Relaxed surfaces of Sc13Ge16 (Cmcm)

Miller indices refer to the conventional cell with roughly a = 4.0 Å, b = 146.1 Å, c = 3.8 Å. A slab's termination, or an adsorbate's site, needn't be the most stable one. Unless it was free, the lattice is the bulk crystal's, which may come from another functional.

A (010) slab (64 Ge and 52 Sc atoms), relaxed in r2SCAN:
116
Lattice="5.497 0 0 0.3213 5.4876 0 0 0 87.9692" pbc="T T F"
Ge 4.839 0.703 8.1
Ge 2.251 3.447 8.101
Ge 0.797 2.075 9.915
Ge 3.708 4.819 9.915
Ge 3.548 2.075 9.963
Ge 0.959 4.821 9.963
Sc 2.093 0.704 12.156
Sc 5.002 3.448 12.156
Ge 4.841 0.704 12.875
Ge 2.253 3.447 12.875
Ge 3.548 2.076 14.596
Ge 0.96 4.82 14.596
Sc 0.799 2.076 15.075
Sc 3.709 4.82 15.075
Sc 3.548 2.075 17.376
Sc 0.961 4.819 17.376
Ge 0.8 2.075 17.836
Ge 3.709 4.819 17.836
Ge 2.094 0.703 19.653
Ge 5.003 3.447 19.653
Sc 4.842 0.703 20.13
Sc 2.255 3.447 20.13
Sc 2.095 0.7 22.419
Sc 5.004 3.444 22.418
Ge 4.843 0.7 22.891
Ge 2.256 3.444 22.891
Ge 3.549 2.07 24.702
Ge 0.962 4.814 24.702
Sc 0.801 2.07 25.175
Sc 3.71 4.814 25.175
Sc 3.55 2.066 27.465
Sc 0.962 4.81 27.465
Ge 0.802 2.066 27.938
Ge 3.711 4.809 27.938
Ge 2.096 0.692 29.749
Ge 5.005 3.436 29.749
Sc 4.844 0.692 30.221
Sc 2.256 3.436 30.221
Sc 2.096 0.688 32.512
Sc 5.006 3.432 32.512
Ge 4.845 0.688 32.984
Ge 2.257 3.432 32.984
Ge 3.551 2.059 34.795
Ge 0.963 4.803 34.795
Sc 0.802 2.059 35.267
Sc 3.712 4.803 35.267
Sc 3.552 2.058 37.559
Sc 0.964 4.801 37.559
Ge 0.804 2.058 38.031
Ge 3.713 4.801 38.031
Ge 2.098 0.686 39.842
Ge 5.008 3.429 39.842
Sc 4.847 0.686 40.315
Sc 2.259 3.43 40.315
Sc 2.101 0.686 42.606
Sc 5.01 3.429 42.606
Ge 4.85 0.686 43.079
Ge 2.262 3.43 43.079
Ge 3.557 2.058 44.89
Ge 0.969 4.802 44.89
Sc 0.808 2.058 45.363
Sc 3.717 4.802 45.363
Sc 3.559 2.058 47.654
Sc 0.971 4.802 47.654
Ge 0.811 2.058 48.127
Ge 3.72 4.802 48.127
Ge 2.105 0.686 49.938
Ge 5.014 3.43 49.938
Sc 4.854 0.686 50.41
Sc 2.266 3.43 50.41
Sc 2.107 0.685 52.702
Sc 5.016 3.428 52.702
Ge 4.855 0.685 53.174
Ge 2.267 3.428 53.174
Ge 3.561 2.055 54.985
Ge 0.973 4.799 54.985
Sc 0.813 2.055 55.457
Sc 3.722 4.799 55.457
Sc 3.562 2.052 57.749
Sc 0.974 4.796 57.749
Ge 0.814 2.052 58.221
Ge 3.723 4.795 58.221
Ge 2.107 0.678 60.032
Ge 5.017 3.422 60.032
Sc 4.856 0.678 60.504
Sc 2.268 3.422 60.504
Sc 2.108 0.674 62.795
Sc 5.017 3.417 62.795
Ge 4.857 0.673 63.267
Ge 2.269 3.417 63.267
Ge 3.563 2.044 65.079
Ge 0.975 4.788 65.079
Sc 0.814 2.044 65.551
Sc 3.724 4.787 65.551
Sc 3.564 2.04 67.839
Sc 0.976 4.784 67.839
Ge 0.815 2.041 68.316
Ge 3.724 4.784 68.316
Ge 2.109 0.668 70.133
Ge 5.019 3.412 70.133
Sc 4.858 0.668 70.593
Sc 2.27 3.412 70.593
Sc 2.11 0.668 72.894
Sc 5.019 3.412 72.894
Ge 4.858 0.668 73.373
Ge 2.271 3.412 73.373
Ge 3.565 2.04 75.094
Ge 0.977 4.784 75.094
Sc 0.817 2.04 75.814
Sc 3.726 4.784 75.814
Ge 4.86 0.667 78.006
Ge 2.271 3.412 78.006
Ge 2.111 0.668 78.054
Ge 5.021 3.413 78.054
Ge 3.567 2.041 79.868
Ge 0.979 4.785 79.869

A (171) slab (128 Ge and 104 Sc atoms), relaxed in r2SCAN with the first 90 atoms held:
232
Lattice="5.497 0 0 0.8121 73.6647 0 0 0 25.7672" pbc="T T F"
Ge 2.423 20.102 10.872
Sc 5.171 20.571 10.934
Ge 2.262 41.113 10.867
Sc 2.583 0.204 11.023
Ge 6.144 73.399 10.961
Ge 3.556 53.032 11.051
Sc 0.808 53.502 11.112
Sc 2.423 22.839 11.232
Ge 3.717 32.985 11.182
Ge 0.968 33.061 11.192
Sc 5.332 2.473 11.321
Ge 5.171 23.313 11.294
Ge 2.583 2.943 11.383
Sc 3.556 55.771 11.411
Ge 0.968 35.564 11.521
Ge 3.717 35.597 11.526
Ge 0.808 56.241 11.473
Ge 3.877 14.92 11.574
Sc 1.129 15.39 11.636
Ge 2.102 68.218 11.664
Sc 4.85 68.687 11.725
Ge 5.011 47.847 11.753
Sc 2.262 48.321 11.815
Sc 3.877 17.658 11.934
Ge 3.717 38.099 11.855
Ge 0.968 38.176 11.865
Ge 1.129 18.129 11.996
Sc 2.102 70.957 12.024
Sc 5.011 50.59 12.113
Ge 4.85 71.426 12.086
Ge 2.423 30.048 12.18
Ge 2.262 51.059 12.175
Ge 5.332 9.739 12.277
Sc 2.583 10.209 12.339
Sc 5.171 30.742 12.271
Ge 3.556 63.037 12.366
Sc 0.808 63.506 12.428
Ge 0.968 42.678 12.457
Sc 3.717 43.119 12.515
Sc 5.332 12.478 12.637
Ge 2.583 12.947 12.699
Sc 3.556 65.775 12.726
Sc 0.968 45.418 12.817
Ge 0.808 66.245 12.788
Ge 3.877 24.933 12.891
Ge 3.717 45.87 12.876
Ge 1.289 4.558 12.979
Sc 4.038 5.028 13.041
Sc 1.129 25.386 12.95
Ge 5.011 57.856 13.069
Sc 2.262 58.325 13.13
Sc 1.289 7.297 13.339
Sc 3.877 27.684 13.253
Ge 1.129 28.125 13.311
Ge 4.038 7.766 13.401
Sc 5.011 60.594 13.429
Sc 2.423 40.061 13.496
Ge 2.262 61.064 13.49
Ge 5.332 19.744 13.592
Ge 5.171 40.755 13.588
Sc 2.583 20.213 13.654
Ge 3.556 73.042 13.682
Sc 6.305 73.511 13.743
Ge 0.968 52.674 13.771
Sc 3.717 53.145 13.833
Ge 1.129 32.627 13.903
Ge 3.877 32.704 13.913
Sc 2.744 2.116 14.042
Sc 5.332 22.482 13.952
Ge 2.583 22.956 14.015
Ge 5.493 2.585 14.103
Sc 0.968 55.413 14.131
Ge 1.129 35.239 14.246
Ge 3.877 35.206 14.242
Ge 3.717 55.883 14.193
Ge 1.289 14.562 14.295
Sc 4.038 15.032 14.356
Ge 5.011 67.86 14.384
Sc 2.262 68.33 14.446
Ge 2.423 47.49 14.473
Sc 5.171 47.964 14.535
Ge 1.129 37.742 14.575
Ge 3.877 37.818 14.585
Sc 1.289 17.301 14.655
Ge 4.038 17.771 14.717
Sc 5.011 70.599 14.744
Sc 2.423 50.232 14.834
Ge 2.262 71.068 14.806
Ge 5.332 29.69 14.9
Ge 5.171 50.701 14.895
Ge 3.715 25.518 7.398
Ge 1.082 5.159 7.475
Ge 4.804 58.458 7.564
Sc 0.895 26.12 7.662
Sc 3.752 5.774 7.766
Ge 0.951 28.874 7.809
Ge 3.826 8.568 7.925
Sc 3.612 28.266 7.932
Sc 1.977 59.072 7.856
Sc 1.001 7.89 8.04
Ge 2.051 61.866 8.015
Ge 5.131 20.357 8.079
Ge 4.918 41.587 8.082
Sc 4.723 61.189 8.129
Ge 2.534 -0.004 8.169
Sc 2.167 40.799 8.248
Sc 2.324 20.907 8.311
Ge 0.76 53.296 8.258
Sc 5.222 0.544 8.4
Ge 5.121 3.342 8.431
Ge 2.236 23.703 8.352
Sc 3.448 53.843 8.49
Ge 3.345 56.641 8.52
Sc 4.97 23.139 8.562
Ge 0.678 33.241 8.617
Ge 3.638 33.363 8.58
Sc 2.361 2.78 8.653
Sc 6.082 56.079 8.742
Ge 1.077 15.184 8.784
Ge 4.797 68.483 8.873
Sc 3.767 15.744 9.011
Ge 3.676 18.523 9.034
Ge 0.827 35.905 8.978
Ge 3.55 35.893 8.983
Ge 2.212 48.119 8.959
Sc 1.989 69.044 9.101
Ge 1.896 71.823 9.122
Ge 5.02 30.409 9.191
Ge 0.86 38.447 9.21
Ge 3.608 38.496 9.193
Sc 4.902 48.683 9.192
Ge 4.807 51.457 9.208
Ge 2.366 10.083 9.324
Sc 0.913 17.977 9.261
Sc 2.044 50.914 9.439
Ge 6.088 63.382 9.414
Sc 4.63 71.277 9.351
Sc 2.257 31.05 9.543
Ge 3.507 43.055 9.522
Sc 5.111 10.528 9.648
Ge 5.123 13.345 9.745
Sc 3.335 63.826 9.738
Sc 0.75 43.442 9.819
Ge 3.346 66.645 9.834
Ge 0.77 46.28 9.93
Sc 2.368 12.852 9.954
Sc 6.089 66.151 10.043
Sc 3.516 45.808 10.127
Ge 1.001 25.264 10.221
Sc 3.721 25.749 10.239
Ge 3.891 4.882 10.307
Sc 1.117 5.393 10.323
Ge 2.115 58.18 10.397
Sc 4.838 58.691 10.412
Sc 0.984 28.03 10.52
Sc 3.867 7.629 10.617
Ge 3.757 28.507 10.64
Ge 1.139 8.133 10.73
Sc 2.091 60.927 10.707
Sc 4.981 40.445 10.784
Ge 4.86 61.431 10.819
Ge 2.734 9.372 14.948
Sc 2.613 30.359 14.983
Ge 0.958 62.67 15.037
Sc 5.503 9.876 15.06
Ge 3.837 42.296 15.127
Sc 3.727 63.174 15.15
Sc 1.113 42.773 15.247
Sc 2.756 12.112 15.355
Ge 5.479 12.623 15.37
Sc 0.98 65.41 15.445
Sc 3.873 45.054 15.528
Ge 1.096 45.539 15.546
Ge 3.704 65.921 15.46
Sc 4.078 24.995 15.64
Sc 1.506 4.652 15.724
Ge 1.327 24.523 15.838
Sc 5.226 57.951 15.813
Ge 4.248 4.159 15.933
Sc 1.347 27.361 15.948
Sc 4.259 6.977 16.029
Ge 2.471 57.458 16.022
Sc 2.483 60.275 16.119
Ge 4.087 27.748 16.245
Sc 5.338 39.753 16.224
Sc 5.55 19.889 16.328
Ge 1.507 7.421 16.353
Ge 5.228 60.72 16.443
Sc 3.776 73.19 16.417
Sc 1.184 52.826 16.506
Ge 2.787 19.346 16.559
Sc 2.692 22.12 16.575
Ge 3.986 32.307 16.574
Ge 1.237 32.356 16.558
Ge 2.574 40.394 16.577
Ge 1.013 72.645 16.646
Sc 0.108 1.759 16.667
Ge 3.918 52.28 16.733
Ge 5.382 22.684 16.808
Ge 1.27 34.898 16.789
Ge 4.044 34.91 16.784
Sc 3.828 55.059 16.757
Ge 2.798 2.32 16.894
Sc 1.512 14.724 17.025
Ge 1.02 55.619 16.983
Sc 5.233 68.023 17.115
Ge 4.249 14.162 17.247
Ge 3.956 37.44 17.187
Ge 1.419 37.562 17.15
Sc 2.624 47.664 17.205
Sc 4.146 16.96 17.277
Ge 2.473 67.461 17.336
Ge 5.358 47.1 17.416
Sc 2.372 70.26 17.367
Ge 1.337 17.507 17.509
Sc 5.428 30.004 17.519
Sc 5.27 49.896 17.456
Sc 2.872 9.614 17.638
Ge 5.06 70.807 17.598
Ge 2.676 29.217 17.685
Ge 2.463 50.446 17.688
Sc 1.096 62.913 17.727
Ge 5.543 8.937 17.752
Sc 3.982 42.537 17.835
Ge 3.768 62.235 17.842
Sc 5.617 11.731 17.911
Ge 1.146 41.929 17.959
Sc 3.842 65.029 18.001
Sc 1.202 44.683 18.105
Ge 2.79 12.345 18.203
Ge 1.015 65.644 18.292
Ge 3.879 45.285 18.369

A (111) slab (128 Ge and 104 Sc atoms), relaxed in r2SCAN with the first 92 atoms held:
232
Lattice="5.497 0 0 -1.4546 73.0489 0 0 0 25.6967" pbc="T T F"
Sc 2.423 71.529 10.765
Ge -0.326 72.002 10.774
Ge 3.877 5.807 10.903
Sc 1.129 6.281 10.912
Sc 3.877 8.569 10.955
Ge 1.129 9.043 10.963
Ge 3.877 15.896 11.092
Sc 1.129 16.37 11.101
Sc 3.877 18.658 11.144
Ge 1.129 19.132 11.153
Ge 3.877 25.993 11.282
Sc 1.129 26.45 11.29
Sc 3.877 28.767 11.334
Ge 1.129 29.213 11.342
Ge 1.129 33.753 11.428
Ge 3.877 33.83 11.429
Ge 1.129 36.386 11.477
Ge 3.877 36.353 11.476
Ge 1.129 38.91 11.524
Ge 3.877 38.987 11.526
Ge 3.877 43.527 11.611
Sc 1.129 43.972 11.62
Sc 3.877 46.29 11.663
Ge 1.129 46.747 11.672
Ge 3.877 53.608 11.801
Sc 1.129 54.082 11.809
Sc 3.877 56.37 11.852
Ge 1.129 56.844 11.861
Ge 3.877 63.697 11.99
Sc 1.129 64.17 11.999
Sc 3.877 66.459 12.042
Ge 1.129 66.932 12.051
Ge 5.332 0.737 12.18
Sc 2.583 1.21 12.188
Sc 5.332 3.499 12.231
Ge 2.583 3.972 12.24
Ge -0.165 10.826 12.369
Sc 2.583 11.3 12.378
Sc -0.165 13.588 12.421
Ge 2.583 14.061 12.43
Ge -0.165 20.915 12.559
Sc 2.583 21.389 12.567
Sc -0.165 23.676 12.61
Ge 2.583 24.154 12.619
Ge -0.165 30.945 12.747
Sc 2.583 31.645 12.76
Sc -0.165 41.043 12.937
Ge 2.583 41.743 12.95
Ge -0.165 48.534 13.077
Sc 2.583 49.012 13.086
Sc -0.165 51.3 13.129
Ge 2.583 51.773 13.138
Ge -0.165 58.627 13.267
Sc 2.583 59.1 13.276
Sc -0.165 61.388 13.319
Ge 2.583 61.862 13.328
Ge -0.165 68.716 13.456
Sc 2.583 69.189 13.465
Sc -0.165 71.478 13.508
Ge 2.583 71.951 13.517
Ge 1.289 5.756 13.646
Sc 4.038 6.229 13.655
Sc 1.289 8.518 13.698
Ge 4.038 8.991 13.707
Ge 1.289 15.845 13.835
Sc 4.038 16.318 13.844
Sc 1.289 18.606 13.887
Ge 4.038 19.08 13.896
Ge 1.289 25.942 14.025
Sc 4.038 26.398 14.034
Sc 1.289 28.716 14.077
Ge 4.038 29.161 14.086
Ge 4.038 33.701 14.171
Ge 1.289 33.778 14.172
Ge 1.289 36.302 14.22
Ge 4.038 36.335 14.22
Ge 1.289 38.936 14.269
Ge 4.038 38.858 14.268
Ge 1.289 43.476 14.354
Sc 4.038 43.921 14.363
Sc 1.289 46.238 14.406
Ge 4.038 46.695 14.415
Ge 1.289 53.556 14.544
Sc 4.038 54.031 14.553
Sc 1.289 56.319 14.596
Ge 4.038 56.792 14.605
Ge 1.289 63.645 14.733
Sc 4.038 64.119 14.742
Sc 1.289 66.407 14.785
Ge 4.038 66.881 14.794
Ge 2.744 0.686 14.923
Sc -0.004 1.159 14.932
Ge 2.346 41.959 7.407
Ge -0.375 48.543 7.535
Ge 2.372 51.984 7.602
Sc -0.409 41.199 7.681
Ge -0.38 58.629 7.728
Sc 2.299 49.201 7.759
Sc -0.453 51.322 7.795
Ge 2.369 62.069 7.793
Sc 2.292 59.283 7.947
Ge -0.38 68.714 7.912
Sc -0.456 61.408 7.987
Ge 2.369 72.159 7.97
Ge 1.075 5.755 8.092
Sc 2.291 69.37 8.135
Sc -0.457 71.496 8.143
Ge 3.824 9.2 8.157
Sc 3.746 6.411 8.292
Sc 0.998 8.537 8.332
Ge 1.076 15.843 8.282
Ge 3.828 19.287 8.345
Sc 3.747 16.498 8.482
Sc 1.002 18.624 8.521
Ge 1.107 25.925 8.479
Ge 3.844 29.305 8.52
Sc 3.788 26.561 8.655
Sc 1.01 28.719 8.689
Ge 0.929 43.585 8.656
Ge 3.674 46.842 8.707
Ge 1.043 33.837 8.797
Ge 1.028 39.005 8.849
Ge 0.913 53.636 8.833
Ge 3.575 33.703 8.851
Ge 0.964 36.397 8.916
Ge 3.733 36.409 8.91
Ge 3.77 38.96 8.862
Sc 3.673 44 8.911
Ge 3.659 56.929 8.891
Sc 0.927 46.381 8.952
Ge 0.91 63.724 9.019
Sc 3.658 54.111 9.105
Sc 0.907 56.446 9.148
Ge 3.658 67.018 9.08
Ge 2.367 0.764 9.201
Ge 5.115 4.057 9.261
Sc 3.655 64.198 9.293
Sc 0.907 66.535 9.336
Ge 2.367 10.853 9.389
Sc 5.112 1.238 9.476
Sc 2.362 3.574 9.52
Ge 5.116 14.145 9.451
Ge 2.373 20.939 9.574
Sc 5.112 11.326 9.665
Sc 2.363 13.663 9.709
Ge -0.367 24.229 9.653
Ge 2.425 30.976 9.736
Sc -0.379 21.411 9.855
Sc 2.375 23.743 9.899
Sc -0.338 31.647 10.015
Sc 2.416 41.123 10.205
Ge -0.293 41.832 10.261
Sc -0.339 49.083 10.345
Ge 2.433 48.571 10.382
Sc 2.412 51.337 10.386
Ge -0.316 51.842 10.443
Sc -0.339 59.168 10.534
Ge 2.43 58.662 10.572
Sc 2.409 61.425 10.576
Ge -0.318 61.929 10.633
Sc -0.338 69.253 10.719
Ge 2.43 68.756 10.761
Ge -0.011 3.932 14.936
Sc 2.756 3.435 14.978
Ge 2.736 10.759 15.064
Sc 0.009 11.264 15.121
Ge -0.012 14.027 15.125
Sc 2.758 13.52 15.163
Ge 2.734 20.846 15.254
Sc 0.006 21.351 15.31
Ge -0.014 24.117 15.315
Sc 2.757 23.605 15.352
Ge 2.712 30.857 15.435
Sc 0.002 31.565 15.492
Sc 2.756 41.041 15.682
Sc 0.043 48.945 15.798
Sc 2.798 51.277 15.842
Ge -0.007 41.712 15.961
Ge 2.785 48.459 16.044
Sc 0.055 59.026 15.988
Sc 2.804 61.362 16.032
Ge 0.046 51.749 16.122
Ge 2.799 58.543 16.246
Sc 0.056 69.114 16.177
Sc 2.804 71.45 16.221
Ge 0.051 61.836 16.307
Sc 1.512 6.153 16.361
Sc 4.26 8.491 16.403
Ge 2.8 68.631 16.436
Sc 1.511 16.242 16.549
Ge 0.051 71.924 16.495
Ge 4.257 5.67 16.616
Sc 4.257 18.577 16.592
Ge 1.508 8.964 16.677
Sc 1.491 26.308 16.745
Ge 4.256 15.759 16.806
Sc 4.243 28.688 16.786
Ge 1.391 33.683 16.848
Ge 4.145 33.728 16.835
Ge 1.454 36.291 16.781
Ge 4.183 36.279 16.787
Ge 4.34 38.985 16.845
Ge 1.506 19.052 16.864
Ge 1.375 38.851 16.9
Ge 4.241 25.846 16.989
Ge 1.489 29.103 17.041
Sc 1.408 43.97 17.007
Sc 4.127 46.127 17.041
Ge 4.072 43.383 17.177
Ge 1.311 46.763 17.218
Sc 1.416 54.064 17.175
Sc 4.168 56.19 17.215
Ge 4.088 53.401 17.351
Ge 1.342 56.846 17.415
Sc 1.42 64.151 17.365
Sc 4.169 66.277 17.405
Ge 4.092 63.488 17.54
Sc 2.875 1.192 17.554
Sc 0.127 3.318 17.562
Ge 1.343 66.933 17.605
Ge 0.05 0.529 17.727
Sc 2.875 11.28 17.71
Sc 0.126 13.405 17.75
Ge 2.799 3.974 17.785
Ge 0.049 10.619 17.904
Sc 2.871 21.366 17.902
Sc 0.119 23.488 17.938
Ge 2.798 14.059 17.969
Sc 2.827 31.49 18.016
Ge 0.046 20.704 18.094
Ge 2.793 24.145 18.162
Ge 0.072 30.729 18.29

A (171) slab (128 Ge and 104 Sc atoms), relaxed in r2SCAN with the first 84 atoms held:
232
Lattice="5.497 0 0 0.8121 73.6647 0 0 0 25.7859" pbc="T T F"
Ge 5.332 9.739 10.926
Sc 5.171 30.742 10.92
Sc 2.583 10.209 10.988
Ge 3.556 63.037 11.015
Ge 0.968 42.678 11.106
Sc 0.808 63.506 11.077
Sc 3.717 43.119 11.164
Sc 5.332 12.478 11.286
Ge 2.583 12.947 11.348
Sc 3.556 65.775 11.375
Ge 0.808 66.245 11.437
Ge 3.877 24.933 11.54
Sc 0.968 45.418 11.466
Ge 3.717 45.87 11.526
Ge 1.289 4.558 11.628
Sc 1.129 25.386 11.599
Sc 4.038 5.028 11.69
Ge 5.011 57.856 11.718
Sc 2.262 58.325 11.78
Sc 3.877 27.684 11.902
Sc 1.289 7.297 11.988
Ge 1.129 28.125 11.96
Ge 4.038 7.766 12.05
Sc 2.423 40.061 12.145
Sc 5.011 60.594 12.078
Ge 2.262 61.064 12.14
Ge 5.332 19.744 12.241
Ge 5.171 40.755 12.237
Sc 2.583 20.213 12.303
Ge 3.556 73.042 12.331
Ge 0.968 52.674 12.42
Sc 6.305 73.511 12.392
Sc 3.717 53.145 12.482
Sc 5.332 22.482 12.601
Ge 1.129 32.627 12.552
Ge 3.877 32.704 12.562
Sc 2.744 2.116 12.691
Ge 2.583 22.956 12.664
Ge 5.493 2.585 12.753
Sc 0.968 55.413 12.78
Ge 3.717 55.883 12.842
Ge 1.289 14.562 12.944
Ge 1.129 35.239 12.895
Ge 3.877 35.206 12.891
Sc 4.038 15.032 13.006
Ge 5.011 67.86 13.033
Ge 2.423 47.49 13.122
Sc 2.262 68.33 13.095
Ge 1.129 37.742 13.224
Ge 3.877 37.818 13.234
Sc 5.171 47.964 13.185
Sc 1.289 17.301 13.304
Ge 4.038 17.771 13.366
Sc 5.011 70.599 13.393
Ge 5.332 29.69 13.549
Sc 2.423 50.232 13.483
Ge 5.171 50.701 13.544
Ge 2.262 71.068 13.455
Ge 2.744 9.381 13.646
Sc 2.583 30.384 13.64
Sc 5.493 9.851 13.708
Ge 0.968 62.679 13.736
Ge 3.877 42.32 13.826
Sc 3.717 63.148 13.797
Sc 1.129 42.762 13.884
Sc 2.744 12.12 14.006
Ge 5.493 12.59 14.068
Sc 0.968 65.418 14.096
Sc 3.877 45.06 14.186
Ge 1.129 45.513 14.246
Ge 3.717 65.887 14.158
Ge 4.199 4.2 14.349
Ge 1.289 24.575 14.26
Sc 4.038 25.028 14.32
Sc 1.45 4.67 14.41
Ge 2.423 57.498 14.438
Sc 5.171 57.968 14.5
Sc 1.289 27.326 14.622
Sc 4.199 6.939 14.709
Ge 4.038 27.768 14.68
Ge 1.45 7.409 14.771
Sc 2.423 60.236 14.798
Sc 5.332 39.704 14.866
Ge 5.171 60.706 14.86
Ge 1.082 15.158 7.438
Ge 4.803 68.462 7.529
Ge 2.222 48.118 7.614
Sc 3.752 15.772 7.73
Ge 2.998 38.889 7.822
Sc 1.975 69.077 7.82
Ge 3.829 18.565 7.888
Ge 4.262 36.714 7.925
Sc 4.893 48.733 7.912
Sc 1.004 17.887 8.004
Ge 5.132 30.151 7.982
Ge 2.049 71.871 7.979
Ge 2.534 9.999 8.134
Ge 4.961 51.521 8.067
Sc 4.721 71.193 8.094
Sc 2.135 50.843 8.183
Ge 0.758 63.299 8.223
Sc 2.341 30.892 8.319
Ge 3.64 43.014 8.295
Sc 5.222 10.546 8.364
Ge 5.121 13.343 8.396
Sc 0.813 43.511 8.527
Sc 3.445 63.847 8.454
Ge 3.344 66.645 8.486
Sc 2.361 12.782 8.617
Ge 1.15 37.313 8.563
Ge 0.774 46.306 8.585
Sc 6.082 66.083 8.707
Ge 3.984 4.823 8.838
Ge 1.087 25.165 8.751
Ge 4.396 32.533 8.821
Sc 3.517 45.761 8.788
Ge 2.208 58.123 8.927
Sc 3.777 25.689 8.955
Ge 3.662 28.447 9.012
Sc 1.176 5.383 9.065
Ge 1.083 8.162 9.087
Sc 0.915 27.959 9.249
Ge 2.182 41.177 9.237
Sc 4.897 58.683 9.155
Ge 4.804 61.461 9.176
Sc 3.817 7.616 9.316
Ge 2.369 20.078 9.284
Sc 4.912 40.547 9.405
Sc 2.041 60.916 9.405
Ge 6.087 73.386 9.378
Ge 3.5 53.027 9.472
Sc 5.115 20.522 9.61
Sc 2.522 0.166 9.702
Ge 5.129 23.326 9.722
Ge 2.534 2.984 9.799
Ge 1.186 32.92 9.794
Sc 0.748 53.471 9.795
Sc 2.368 22.835 9.924
Ge 0.758 56.286 9.889
Sc 5.276 2.491 10.008
Sc 3.5 55.792 10.098
Ge 3.92 35.546 10.211
Ge 3.891 14.884 10.271
Sc 1.118 15.395 10.287
Ge 1.304 35.334 10.255
Ge 3.738 38.09 10.333
Ge 2.115 68.184 10.361
Sc 4.838 68.696 10.377
Ge 5.025 47.829 10.452
Sc 2.253 48.338 10.468
Sc 3.867 17.63 10.582
Ge 1.139 18.133 10.695
Sc 2.091 70.931 10.671
Ge 0.771 38.444 10.76
Sc 5.003 50.572 10.761
Ge 4.86 71.436 10.784
Ge 2.454 30.003 10.851
Ge 2.274 51.074 10.874
Ge 2.732 19.371 14.912
Ge 2.553 40.443 14.935
Sc 5.5 19.873 15.025
Ge 4.235 32.001 15.026
Ge 0.958 72.675 15.002
Ge 3.867 52.312 15.091
Sc 3.728 73.179 15.115
Sc 1.139 52.816 15.204
Sc 2.753 22.108 15.318
Ge 5.479 22.616 15.334
Sc 0.168 1.75 15.409
Ge 2.892 2.261 15.425
Ge 1.268 32.356 15.453
Ge 3.703 35.111 15.53
Sc 3.889 55.05 15.499
Ge 1.115 55.561 15.514
Ge 1.086 34.899 15.575
Sc 1.506 14.653 15.688
Sc 5.227 67.955 15.778
Ge 4.249 14.16 15.897
Sc 2.638 47.61 15.862
Sc 4.258 16.974 15.991
Ge 3.82 37.525 15.991
Ge 2.473 67.461 15.987
Ge 5.374 47.119 16.064
Sc 2.484 70.28 16.083
Sc 5.388 49.923 16.176
Ge 1.506 17.419 16.314
Sc 2.965 9.529 16.381
Sc 5.591 29.898 16.38
Ge 5.228 70.724 16.407
Ge 2.825 29.269 16.549
Sc 4.091 42.486 16.537
Ge 2.637 50.367 16.502
Sc 1.189 62.829 16.47
Ge 0.202 8.984 16.61
Sc 5.606 11.762 16.631
Ge 3.923 62.284 16.699
Sc 3.83 65.062 16.721
Ge 1.344 41.999 16.774
Sc 1.229 44.756 16.831
Ge 2.798 12.322 16.859
Ge 1.022 65.623 16.948
Sc 1.49 24.684 16.997
Ge 0.61 37.912 16.965
Ge 3.919 45.28 17.034
Sc 4.422 4.363 17.079
Ge 4.232 24.14 17.201
Ge 3.857 33.132 17.223
Sc 2.645 57.664 17.168
Ge 1.662 3.8 17.3
Sc 1.561 6.599 17.331
Sc 4.193 26.934 17.259
Ge 5.382 57.102 17.39
Sc 5.282 59.9 17.422
Ge 1.366 27.432 17.49
Sc 2.665 39.553 17.467
Ge 4.248 7.146 17.563
Sc 2.872 19.602 17.603
Ge 5.543 18.924 17.718
Ge 2.472 60.446 17.652
Sc 1.097 72.917 17.692
Ge 5.371 40.294 17.804
Sc 4.002 52.558 17.782
Ge 3.769 72.239 17.807
Sc 5.611 21.713 17.874
Ge 0.744 33.731 17.861
Ge 1.177 51.881 17.898
Sc 3.031 1.369 17.966
Ge 2.008 31.557 17.963
Sc 1.254 54.673 18.056
Ge 2.785 22.328 18.172
Ge 0.204 1.983 18.257
Ge 3.924 55.288 18.347
